Relaxed structures from a DFT study of an O vacancy holding one H in amorphous InGaZnO4 of low density (5.53 g/cm³)

They can include metastable forms and reference structures, such as a clean host or a free molecule. Learned potentials proposed many of the starting structures, and made any amorphous part.

A periodic cell (Ga24HIn24O95Zn24, charge +1), relaxed in r2SCAN:
168
Lattice="13.1141 0 0 0 13.1141 0 0 0 13.1141" pbc="T T T"
Ga 7.17 3.454 0.051
O 5.373 3.07 0.287
In 9.357 6.309 0.4
O 11.819 9.795 0.402
O 11.999 0.415 0.514
O 11.412 6.025 0.488
O 7.686 1.688 0.647
Zn 0.629 10.035 0.618
O 2.133 2.281 0.733
O 3.483 5.358 0.659
O 5.989 12.106 0.821
Zn 1.886 4.178 0.865
O 6.499 9.36 0.863
Ga 4.984 10.478 0.905
H 3.57 8.144 1.031
O 8.093 4.658 1.105
In 7.804 11.041 1.124
O 2.223 12.294 1.285
Ga 4.186 6.787 1.607
O 6.006 6.651 1.659
Ga 2.595 0.897 1.83
O 9.75 0.498 1.883
O 4.456 1.039 2.065
Zn 4.648 3.124 2.072
In 10.771 9.118 2.082
Zn 12.268 5.801 2.247
O 9.286 7.566 2.152
O 9.484 10.686 2.205
Ga 11.569 0.676 2.287
Ga 8.311 1.526 2.385
O 1.297 9.72 2.405
O 0.817 4.635 2.464
O 12.344 7.718 2.532
O 4.267 10.798 2.596
Ga 2.442 11.121 2.712
O 11.752 2.446 2.835
Ga 7.595 4.491 2.939
In 7.284 7.726 2.977
O 8.861 3.078 3.237
O 6.966 11.209 3.232
In 5.395 12.634 3.154
O 1.647 1.268 3.324
Zn 0.49 2.757 3.317
O 6.033 3.689 3.323
O 3.328 6.577 3.254
O 3.326 3.682 3.489
O 7.125 0.785 3.56
Ga 2.233 5.13 3.585
Ga 0.155 8.9 3.602
O 12.304 12.808 3.603
Ga 10.565 3.407 3.84
O 11.165 5.155 3.807
Zn 9.851 6.607 3.825
O 8 5.95 3.925
O 5.497 8.266 3.914
O 11.707 9.889 3.939
Zn 8.767 10.946 4.006
O 2.052 11.616 4.415
O 8.055 9.1 4.491
Ga 4.43 7.045 4.67
In 6.063 10.05 4.746
Ga 11.538 11.549 4.697
In 0.913 0.18 4.97
In 4.765 3.595 5.045
O 9.833 11.915 5.24
Ga 6.771 1.148 5.304
O 4.927 1.52 5.311
O 1.656 5.487 5.283
O 0.474 8.232 5.268
O 4.969 11.817 5.257
O 0.284 2.173 5.386
O 5.099 5.614 5.628
O 10.339 7.276 5.585
O 10.438 3.29 5.694
O 3.407 8.024 5.819
Ga 1.772 7.205 6.034
Zn 3.091 11.583 5.974
Zn 8.812 8.42 6.123
O 12.719 11.943 6.076
O 7.13 2.746 6.164
Zn 1.328 3.704 6.159
In 11.007 5.328 6.323
Zn 11.952 8.178 6.355
O 7.322 12.953 6.502
Zn 3.584 1.288 6.734
O 3.114 3.237 6.746
O 6.011 9.738 6.826
O 2.125 0.091 6.888
In 11.988 2.147 6.93
O 12.693 4.157 7.022
In 8.875 2.946 7.234
In 9.194 12.34 7.241
Zn 4.342 8.851 7.298
O 7.632 7.32 7.401
O 8.905 10.017 7.374
In 5.686 11.906 7.428
In 5.899 5.978 7.491
O 10.134 1.332 7.577
O 3.582 10.625 7.589
O 9.404 4.894 7.678
O 11.899 6.667 7.717
Ga 12.557 11.174 7.718
Zn 6.077 2.14 7.78
O 1.577 7.056 7.813
O 11.924 9.447 7.752
Zn 0.323 5.583 8.133
O 4.941 0.658 8.152
O 5.372 3.989 8.21
O 10.942 11.83 8.401
In 7.269 9.391 8.511
O 12.643 1.136 8.642
Ga 8.65 6.256 8.602
O 4.676 7.355 8.582
Zn 10.327 9.91 8.779
In 3.361 3.748 8.854
O 7.551 2.654 8.976
O 0.804 11.341 8.959
In 1.436 0.414 9.143
Ga 2.62 10.787 9.119
O 1.504 4.566 9.243
Zn 2.766 7.413 9.202
O 6.454 11.186 9.221
O 7.017 5.7 9.4
Zn 11.691 7.515 9.435
O 8.683 13.062 9.371
In 10.815 0.468 9.617
O 2.939 1.913 9.729
O 9.695 7.273 9.657
Ga 6.418 4.029 9.978
O 2.428 9.219 10.085
O 3.064 12.253 10.068
Zn 4.617 0.395 10.164
Zn 5.779 7.093 10.29
O 7.03 8.494 10.321
O 9.165 9.993 10.337
Ga 7.967 1.523 10.439
Zn 7.846 11.701 10.516
O 4.623 4.408 10.636
O 11.969 9.087 10.655
Ga 1.083 5.373 10.845
O 12.665 6.315 10.786
Zn 0.589 9.859 10.788
O 2.568 6.549 10.976
Ga 8.715 8.103 11.04
O 6.456 0.596 11.082
O 0.781 0.844 11.203
O 9.711 1.569 11.181
O 7.412 3.337 11.369
O 11.341 12.323 11.357
In 2.353 2.076 11.784
Ga 3.799 5.396 11.942
In 10.574 10.363 11.879
O 1.912 4.192 11.996
O 4.828 7.115 11.974
O 3.822 0.565 12.135
O 7.875 6.753 12.149
In 3.036 8.422 12.079
O 0.91 11.277 12.182
Ga 12.946 12.793 12.218
Zn 2.823 11.972 12.257
In 12.161 7.647 12.418
O 9.988 8.267 12.434
O 8.803 11.7 12.475
O 1.016 8.48 12.566
O 3.788 10.282 12.665
In 9.923 0.378 12.854
In 5.648 0.923 13.099
Zn 6.428 7.591 13.08

A periodic cell (Ga24HIn24O95Zn24, charge +1), relaxed in HSE06:
168
Lattice="13.1141 0 0 0 13.1141 0 0 0 13.1141" pbc="T T T"
Ga 7.19 3.438 0.061
O 5.404 3.037 0.319
In 9.344 6.319 0.411
O 11.808 9.791 0.402
O 11.98 0.42 0.501
O 11.391 6.04 0.473
O 7.708 1.679 0.648
O 3.5 5.368 0.641
Zn 0.618 10.034 0.624
O 2.147 2.269 0.728
O 6.479 9.416 0.771
O 5.995 12.131 0.827
Zn 1.917 4.168 0.859
Ga 4.972 10.508 0.872
H 3.565 8.146 1.017
O 8.093 4.655 1.117
In 7.796 11.033 1.103
O 2.213 12.298 1.292
Ga 4.196 6.789 1.598
O 6.016 6.707 1.664
Ga 2.588 0.893 1.84
O 9.749 0.479 1.877
O 4.442 1.016 2.097
Zn 4.683 3.071 2.11
In 10.762 9.108 2.071
Zn 12.268 5.795 2.221
O 9.281 7.556 2.167
O 9.46 10.652 2.183
Ga 11.562 0.671 2.279
Ga 8.316 1.502 2.388
O 1.29 9.723 2.414
O 0.837 4.637 2.451
O 12.333 7.72 2.52
O 4.261 10.804 2.567
Ga 2.44 11.121 2.71
O 11.737 2.431 2.846
Ga 7.614 4.462 2.952
In 7.3 7.679 3.032
In 5.41 12.608 3.133
O 8.867 3.05 3.241
O 3.349 6.57 3.245
O 6.964 11.187 3.226
O 1.631 1.281 3.322
Zn 0.472 2.762 3.299
O 6.04 3.699 3.355
O 3.336 3.688 3.501
O 7.114 0.778 3.559
Ga 2.243 5.133 3.574
Ga 0.139 8.895 3.593
O 12.3 12.808 3.59
O 11.167 5.139 3.75
Ga 10.565 3.409 3.849
Zn 9.876 6.585 3.834
O 8.023 5.917 3.938
O 5.522 8.258 3.948
O 11.7 9.895 3.915
Zn 8.775 10.921 3.989
O 2.068 11.644 4.404
O 8.06 9.083 4.505
Ga 4.429 7.044 4.671
In 6.079 10.049 4.75
Ga 11.541 11.549 4.682
In 0.909 0.186 4.96
In 4.752 3.614 5.054
O 9.837 11.896 5.233
Ga 6.781 1.149 5.305
O 1.664 5.487 5.268
O 0.464 8.216 5.252
O 4.986 11.817 5.25
O 4.953 1.567 5.369
O 0.272 2.167 5.4
O 5.094 5.62 5.642
O 10.349 7.241 5.609
O 10.442 3.33 5.706
O 3.4 8.022 5.805
Ga 1.771 7.204 6.017
Zn 3.1 11.61 5.971
Zn 1.325 3.704 6.148
Zn 8.815 8.395 6.135
O 12.721 11.944 6.056
O 7.183 2.722 6.177
In 10.993 5.326 6.386
Zn 11.969 8.164 6.381
O 7.333 12.94 6.491
Zn 3.581 1.305 6.761
O 3.104 3.25 6.767
O 6.007 9.744 6.821
O 2.123 0.105 6.873
In 11.997 2.16 6.945
O 12.694 4.16 7.033
In 9.203 12.346 7.221
In 8.889 2.948 7.261
Zn 4.33 8.863 7.28
O 7.618 7.293 7.405
O 8.903 10.002 7.378
In 5.699 11.913 7.419
In 5.877 5.978 7.507
O 10.149 1.346 7.567
O 3.573 10.631 7.588
O 9.408 4.882 7.734
O 11.906 6.664 7.744
O 11.921 9.47 7.737
Ga 12.553 11.188 7.699
Zn 6.084 2.153 7.769
O 1.586 7.056 7.794
Zn 0.342 5.584 8.13
O 4.955 0.655 8.152
O 5.361 3.994 8.219
O 10.936 11.848 8.376
In 7.264 9.394 8.491
Ga 8.623 6.249 8.625
O 4.664 7.365 8.573
O 12.634 1.147 8.656
Zn 10.33 9.924 8.771
In 3.358 3.74 8.866
O 0.801 11.367 8.93
O 7.544 2.662 8.989
In 1.421 0.416 9.15
Ga 2.602 10.794 9.108
Zn 2.75 7.42 9.204
O 6.469 11.186 9.198
O 1.526 4.587 9.253
O 6.993 5.7 9.411
O 8.69 13.075 9.356
Zn 11.669 7.467 9.479
In 10.807 0.466 9.611
O 2.917 1.914 9.727
O 9.68 7.26 9.667
Ga 6.411 4.03 9.991
O 2.415 9.23 10.082
O 3.045 12.256 10.061
Zn 4.611 0.388 10.157
Zn 5.773 7.124 10.28
O 7.052 8.496 10.292
O 9.182 10 10.344
Ga 7.966 1.528 10.44
Zn 7.875 11.69 10.487
O 4.619 4.401 10.644
O 11.965 9.073 10.662
O 12.667 6.298 10.819
Zn 0.586 9.838 10.813
Ga 1.086 5.365 10.858
O 2.558 6.557 10.984
Ga 8.722 8.112 11.043
O 6.456 0.609 11.082
O 0.785 0.84 11.209
O 9.707 1.555 11.18
O 11.336 12.32 11.344
O 7.409 3.341 11.378
In 2.349 2.068 11.786
Ga 3.801 5.415 11.929
In 10.579 10.363 11.882
O 1.915 4.179 11.992
O 4.817 7.136 11.961
O 3.826 0.569 12.128
In 3.026 8.429 12.082
O 7.881 6.78 12.165
O 0.888 11.283 12.186
Zn 2.803 11.979 12.242
Ga 12.93 12.798 12.21
In 12.152 7.652 12.423
O 9.988 8.279 12.437
O 8.818 11.702 12.483
O 1.009 8.483 12.563
O 3.765 10.29 12.652
In 9.916 0.376 12.851
In 5.653 0.924 13.082
Zn 6.421 7.625 13.074

A periodic cell (Ga24HIn24O95Zn24, net moment 1 μB), relaxed in r2SCAN:
168
Lattice="13.1141 0 0 0 13.1141 0 0 0 13.1141" pbc="T T T"
Ga 7.265 3.307 0.069
O 5.48 2.99 0.339
In 9.595 6.41 0.337
O 11.858 9.807 0.403
O 11.613 6.106 0.463
O 12.003 0.459 0.551
O 7.837 1.619 0.645
O 3.439 5.254 0.624
Zn 0.681 10.058 0.623
O 2.368 2.37 0.734
Zn 1.662 4.171 0.845
O 6.043 12.122 0.815
O 7.973 4.772 0.974
H 3.547 8.059 0.952
Ga 5.094 10.477 1.006
O 6.642 9.424 1.163
In 7.88 11.151 1.232
O 2.265 12.308 1.283
O 5.948 6.604 1.494
Ga 4.131 6.72 1.543
Ga 2.602 0.921 1.808
O 9.787 0.526 1.983
Zn 4.565 3.107 2.045
O 4.463 1.03 2.087
O 9.361 7.631 2.067
In 10.85 9.186 2.13
Ga 11.606 0.718 2.331
Zn 12.329 5.889 2.293
O 9.568 10.753 2.304
Ga 8.353 1.569 2.441
O 1.375 9.727 2.397
O 0.807 4.658 2.54
O 12.41 7.781 2.59
In 7.247 7.935 2.661
O 4.343 10.845 2.686
Ga 2.511 11.142 2.705
O 11.759 2.505 2.845
Ga 7.508 4.611 2.848
O 8.849 3.238 3.104
O 3.425 6.489 3.249
O 1.572 1.25 3.255
O 5.971 3.786 3.271
O 7.006 11.391 3.331
In 5.401 12.756 3.291
Zn 0.491 2.787 3.397
O 7.143 0.956 3.639
O 3.293 3.611 3.558
Ga 2.269 5.103 3.613
Ga 0.25 8.957 3.636
O 7.888 6.129 3.729
O 12.32 12.848 3.651
Ga 10.54 3.478 3.792
O 11.12 5.243 3.808
Zn 9.741 6.695 3.805
O 5.501 8.249 3.811
O 11.786 9.919 4.002
Zn 8.778 10.992 4.083
O 8.032 9.151 4.391
O 2.049 11.595 4.4
Ga 4.544 6.998 4.66
In 6.021 10.052 4.662
Ga 11.561 11.581 4.733
In 0.953 0.181 4.973
In 4.799 3.586 5.045
O 4.919 1.49 5.28
O 1.676 5.489 5.299
O 0.556 8.275 5.3
O 4.962 11.823 5.295
O 9.87 11.961 5.285
Ga 6.771 1.233 5.404
O 0.341 2.181 5.409
O 10.318 7.355 5.531
O 10.434 3.288 5.631
O 5.162 5.588 5.703
O 3.481 7.969 5.792
Zn 8.766 8.505 6.041
Zn 3.084 11.571 5.971
Ga 1.828 7.199 6.057
O 12.749 11.936 6.111
Zn 1.386 3.712 6.198
In 11.097 5.367 6.196
O 7.02 2.864 6.267
Zn 11.947 8.235 6.262
O 7.345 12.999 6.511
O 2.159 0.069 6.833
Zn 3.613 1.285 6.799
O 3.196 3.258 6.784
O 6.018 9.737 6.763
In 11.98 2.164 6.908
O 12.718 4.159 6.999
In 8.881 3.026 7.228
O 7.651 7.406 7.322
Zn 4.367 8.835 7.275
In 9.203 12.381 7.265
O 8.873 10.079 7.354
In 5.715 11.911 7.398
O 10.12 1.38 7.559
O 9.519 4.969 7.553
In 5.931 5.988 7.582
O 11.963 6.703 7.599
O 3.577 10.587 7.563
Ga 12.528 11.147 7.733
O 1.648 7.016 7.832
O 11.891 9.416 7.765
Zn 6.059 2.276 7.98
O 5.017 0.688 8.162
Zn 0.308 5.597 8.161
Ga 8.798 6.376 8.437
O 10.94 11.827 8.428
In 7.249 9.364 8.482
O 12.606 1.129 8.625
O 4.701 7.389 8.625
O 5.303 4.087 8.653
Zn 10.249 9.921 8.788
In 3.237 3.63 8.931
O 0.805 11.311 8.944
O 7.655 2.72 8.983
Ga 2.637 10.726 9.096
In 1.349 0.322 9.156
O 7.261 5.7 9.219
O 6.426 11.151 9.191
O 1.445 4.582 9.299
Zn 2.783 7.322 9.274
Zn 11.82 7.715 9.278
O 8.695 13.071 9.362
O 2.831 1.694 9.508
O 9.774 7.507 9.463
In 10.82 0.482 9.638
O 2.373 9.165 10.044
Zn 4.514 0.397 10.123
Ga 6.588 4.261 10.124
O 3.074 12.127 10.118
O 7.047 8.441 10.321
Ga 7.991 1.529 10.412
Zn 5.599 7.294 10.435
O 9.104 10.063 10.373
Zn 7.77 11.753 10.507
O 12.777 6.531 10.648
O 11.98 9.231 10.636
Zn 0.614 9.953 10.797
Ga 1.038 5.371 10.923
O 3.771 3.569 11.016
Ga 8.769 8.109 10.972
O 6.529 0.522 11.075
O 2.729 6.393 11.078
O 0.797 0.859 11.221
O 9.725 1.582 11.186
O 7.445 3.276 11.384
O 5.587 5.582 11.399
O 11.367 12.37 11.377
In 2.344 2.174 11.731
O 8.232 6.519 11.935
In 10.565 10.43 11.888
Ga 3.861 5.086 11.95
In 3.116 8.472 12.02
O 3.82 0.576 12.067
O 1.155 4.068 12.145
O 0.929 11.325 12.215
In 12.246 7.758 12.331
Zn 2.87 11.969 12.271
Ga 12.958 12.839 12.255
O 10.04 8.314 12.361
O 1.097 8.543 12.534
O 8.872 11.741 12.567
O 3.834 10.302 12.81
In 9.915 0.446 12.909
Zn 6.689 6.152 12.952
In 5.628 0.872 13.054

A periodic cell (Ga24HIn24O95Zn24, net moment 1 μB), relaxed in HSE06:
168
Lattice="13.1141 0 0 0 13.1141 0 0 0 13.1141" pbc="T T T"
Ga 7.306 3.269 0.07
In 9.595 6.464 0.323
O 5.548 2.868 0.38
O 11.598 6.141 0.447
O 11.854 9.788 0.405
O 11.979 0.471 0.552
O 7.966 1.625 0.638
O 3.456 5.256 0.597
Zn 0.673 10.05 0.631
O 2.392 2.343 0.726
Zn 1.702 4.152 0.842
O 6.07 12.13 0.847
O 7.945 4.76 0.967
H 3.516 8.061 0.958
Ga 5.116 10.471 0.997
O 6.666 9.437 1.171
In 7.911 11.139 1.26
O 2.28 12.306 1.28
O 5.944 6.639 1.477
Ga 4.13 6.719 1.527
Ga 2.59 0.913 1.831
O 9.797 0.493 2.042
Zn 4.618 3.021 2.086
O 9.363 7.638 2.066
In 10.865 9.177 2.133
O 4.43 0.994 2.153
Ga 11.606 0.718 2.344
Zn 12.328 5.89 2.275
O 9.575 10.712 2.339
O 1.379 9.73 2.408
Ga 8.381 1.559 2.461
O 0.82 4.656 2.524
O 12.417 7.782 2.592
In 7.246 7.933 2.662
O 4.352 10.832 2.665
Ga 2.524 11.136 2.696
Ga 7.504 4.604 2.842
O 11.735 2.503 2.861
O 8.843 3.238 3.114
O 1.527 1.257 3.242
O 3.444 6.471 3.237
O 5.968 3.798 3.294
O 7.023 11.376 3.347
In 5.429 12.716 3.256
Zn 0.462 2.798 3.399
O 7.124 0.964 3.622
O 3.294 3.604 3.568
Ga 2.277 5.097 3.597
Ga 0.253 8.951 3.639
O 7.885 6.129 3.704
O 12.325 12.846 3.655
Ga 10.531 3.498 3.8
O 11.116 5.249 3.778
Zn 9.739 6.686 3.804
O 5.511 8.249 3.821
O 11.799 9.918 3.998
Zn 8.795 10.957 4.107
O 8.024 9.13 4.406
O 2.076 11.633 4.376
Ga 4.548 6.995 4.651
In 6.034 10.044 4.666
Ga 11.573 11.577 4.727
In 0.951 0.185 4.965
In 4.777 3.609 5.052
O 1.676 5.484 5.275
O 0.553 8.262 5.299
O 4.984 11.831 5.283
O 9.888 11.942 5.298
Ga 6.779 1.255 5.389
O 4.939 1.553 5.353
O 0.328 2.178 5.422
O 10.314 7.332 5.544
O 10.433 3.339 5.64
O 5.164 5.592 5.711
O 3.475 7.948 5.778
Ga 1.826 7.183 6.044
Zn 3.093 11.596 5.958
Zn 8.757 8.481 6.055
O 12.765 11.916 6.098
Zn 1.376 3.72 6.19
In 11.078 5.374 6.231
O 7.077 2.858 6.276
Zn 11.951 8.226 6.278
O 7.356 13.016 6.494
O 2.16 0.081 6.805
Zn 3.596 1.31 6.824
O 3.176 3.281 6.808
O 5.997 9.738 6.752
In 11.987 2.184 6.922
O 12.709 4.168 7
In 8.9 3.04 7.249
In 9.214 12.413 7.248
O 7.629 7.391 7.33
Zn 4.344 8.838 7.257
O 8.85 10.077 7.357
In 5.734 11.931 7.359
O 10.137 1.402 7.533
O 3.536 10.574 7.543
O 9.521 4.974 7.601
In 5.911 5.988 7.591
O 11.96 6.704 7.613
Ga 12.511 11.141 7.717
O 1.661 6.987 7.815
O 11.861 9.421 7.769
Zn 6.077 2.28 7.959
O 5.026 0.687 8.171
Zn 0.306 5.595 8.17
O 10.934 11.842 8.401
Ga 8.772 6.381 8.459
In 7.226 9.37 8.46
O 12.592 1.143 8.64
O 4.69 7.389 8.616
O 5.289 4.076 8.657
Zn 10.219 9.953 8.79
In 3.221 3.63 8.938
O 0.777 11.322 8.928
O 7.659 2.724 8.993
Ga 2.595 10.723 9.065
O 6.406 11.158 9.14
In 1.306 0.32 9.187
O 7.234 5.693 9.218
O 1.433 4.569 9.31
Zn 2.765 7.335 9.274
Zn 11.789 7.714 9.293
O 8.721 13.095 9.325
O 2.795 1.694 9.488
O 9.744 7.527 9.466
In 10.829 0.468 9.644
O 2.356 9.177 10.038
Zn 4.401 0.396 10.054
Ga 6.579 4.248 10.118
O 3.007 12.117 10.104
O 7.042 8.456 10.292
Ga 8.037 1.543 10.414
Zn 5.607 7.29 10.421
O 9.089 10.107 10.394
Zn 7.734 11.796 10.444
O 11.974 9.234 10.646
O 12.766 6.524 10.66
Zn 0.605 9.967 10.816
Ga 1.017 5.356 10.928
O 3.756 3.566 11.016
Ga 8.754 8.149 10.971
O 6.671 0.455 11.119
O 2.701 6.39 11.065
O 0.809 0.862 11.246
O 9.761 1.573 11.185
O 7.432 3.267 11.383
O 5.579 5.574 11.391
O 11.39 12.36 11.355
In 2.348 2.173 11.74
Ga 3.84 5.107 11.918
In 10.565 10.447 11.9
O 3.861 0.566 12.01
O 8.222 6.562 11.952
In 3.112 8.487 12.014
O 1.156 4.057 12.149
O 0.917 11.338 12.234
In 12.245 7.774 12.32
O 10.032 8.34 12.347
Zn 2.867 11.966 12.277
Ga 12.944 12.848 12.264
O 1.099 8.553 12.527
O 8.954 11.741 12.663
O 3.869 10.306 12.792
In 9.898 0.476 12.942
In 5.668 0.817 12.989
Zn 6.684 6.12 12.95

A periodic cell (Ga24HIn24O95Zn24, charge -1), relaxed in r2SCAN:
168
Lattice="13.1141 0 0 0 13.1141 0 0 0 13.1141" pbc="T T T"
Ga 7.279 3.311 0.047
In 9.615 6.405 0.332
O 5.508 2.978 0.375
O 11.902 9.746 0.389
O 11.979 0.452 0.539
O 11.636 6.115 0.483
O 7.872 1.624 0.626
O 3.405 5.362 0.575
Zn 0.746 10.008 0.604
O 2.431 2.42 0.772
Zn 1.697 4.221 0.825
O 6.069 12.141 0.827
O 7.982 4.77 0.963
Ga 5.09 10.509 1.024
H 3.547 8.182 1.112
O 6.634 9.44 1.171
In 7.894 11.146 1.237
O 2.226 12.346 1.303
O 5.949 6.615 1.475
Ga 4.124 6.799 1.538
Ga 2.61 0.946 1.823
O 9.775 0.5 1.992
O 4.47 1.022 2.102
Zn 4.581 3.091 2.075
O 9.377 7.632 2.059
In 10.885 9.169 2.126
Ga 11.595 0.713 2.321
Zn 12.355 5.883 2.305
O 9.593 10.732 2.292
Ga 8.352 1.567 2.436
O 1.39 9.73 2.406
O 0.829 4.656 2.538
O 12.439 7.771 2.624
In 7.246 7.93 2.65
O 4.346 10.879 2.708
Ga 2.51 11.164 2.7
O 11.754 2.502 2.825
Ga 7.513 4.613 2.827
O 8.854 3.238 3.084
O 1.573 1.271 3.264
O 5.983 3.799 3.287
O 3.47 6.459 3.261
O 7.026 11.396 3.333
In 5.417 12.766 3.311
Zn 0.483 2.799 3.386
O 3.32 3.595 3.591
Ga 2.3 5.088 3.608
O 12.323 12.846 3.634
O 7.148 0.97 3.652
O 7.899 6.129 3.713
Ga 0.28 8.959 3.657
Ga 10.537 3.468 3.786
O 11.124 5.234 3.806
Zn 9.748 6.697 3.797
O 5.514 8.248 3.825
O 11.809 9.918 4.006
Zn 8.798 10.974 4.073
O 8.044 9.143 4.38
O 2.041 11.599 4.402
Ga 4.557 6.999 4.682
In 6.034 10.058 4.662
Ga 11.569 11.585 4.724
In 0.954 0.192 4.969
In 4.836 3.609 5.079
O 4.915 1.499 5.281
O 1.658 5.476 5.272
O 0.582 8.28 5.327
O 4.981 11.836 5.296
O 9.876 11.95 5.279
Ga 6.763 1.24 5.423
O 0.327 2.18 5.4
O 10.334 7.36 5.52
O 10.421 3.261 5.614
O 5.168 5.609 5.756
O 3.468 7.983 5.784
Zn 8.769 8.497 6.034
Zn 3.102 11.61 5.955
Ga 1.839 7.164 6.066
O 12.74 11.963 6.106
Zn 1.391 3.702 6.187
In 11.121 5.37 6.167
O 6.997 2.885 6.264
Zn 11.958 8.242 6.262
O 7.344 12.99 6.506
O 2.164 0.096 6.816
Zn 3.622 1.307 6.814
O 3.192 3.274 6.807
O 6.018 9.741 6.753
In 11.966 2.159 6.9
O 12.706 4.152 6.95
In 8.874 3.03 7.227
O 7.669 7.396 7.311
Zn 4.347 8.862 7.27
In 9.198 12.371 7.26
O 8.867 10.069 7.351
In 5.719 11.907 7.418
O 10.113 1.362 7.545
O 9.577 4.958 7.528
O 12.011 6.708 7.582
O 3.598 10.639 7.554
In 5.901 6.035 7.666
Ga 12.525 11.167 7.728
O 1.745 6.836 7.828
O 11.901 9.43 7.755
Zn 6.04 2.318 8.017
O 5.025 0.693 8.162
Zn 0.307 5.541 8.162
Ga 8.816 6.349 8.409
O 10.932 11.82 8.425
In 7.238 9.316 8.469
O 12.589 1.143 8.634
O 4.712 7.482 8.644
O 5.259 4.1 8.706
Zn 10.249 9.902 8.772
O 7.685 2.641 8.938
O 0.803 11.375 8.914
In 3.188 3.654 8.964
O 7.329 5.57 9.133
Ga 2.617 10.765 9.068
In 1.338 0.358 9.174
O 6.429 11.106 9.202
O 1.27 4.357 9.299
Zn 2.791 7.343 9.299
Zn 11.82 7.674 9.286
O 9.792 7.481 9.438
O 8.69 13.032 9.365
O 2.85 1.694 9.526
In 10.802 0.476 9.632
O 2.318 9.193 9.961
Zn 4.502 0.417 10.129
O 3.077 12.134 10.128
Ga 6.492 4.366 10.208
O 7.072 8.312 10.259
Ga 7.965 1.515 10.39
O 9.113 10.026 10.366
Zn 7.796 11.7 10.495
O 12.007 9.203 10.632
O 12.715 6.464 10.654
Zn 5.361 7.664 10.676
Zn 0.651 9.906 10.819
Ga 0.959 5.261 10.893
O 2.593 6.253 10.942
Ga 8.778 8.058 10.95
O 6.503 0.524 11.071
O 3.75 3.591 11.052
O 0.8 0.855 11.245
O 9.698 1.569 11.179
O 7.398 3.281 11.352
O 5.566 5.646 11.37
O 11.357 12.352 11.369
In 2.334 2.193 11.765
Ga 3.821 5.176 11.894
O 8.254 6.475 11.931
In 10.584 10.392 11.876
In 3.269 8.528 11.961
O 3.806 0.598 12.087
O 1.06 4.003 12.174
O 0.917 11.317 12.218
In 12.304 7.736 12.326
O 10.051 8.289 12.338
Zn 2.846 12.002 12.276
Ga 12.945 12.822 12.252
O 1.193 8.53 12.487
O 8.88 11.71 12.561
In 9.892 0.434 12.902
Zn 6.672 6.183 12.919
O 3.777 10.383 12.894
In 5.625 0.877 13.054
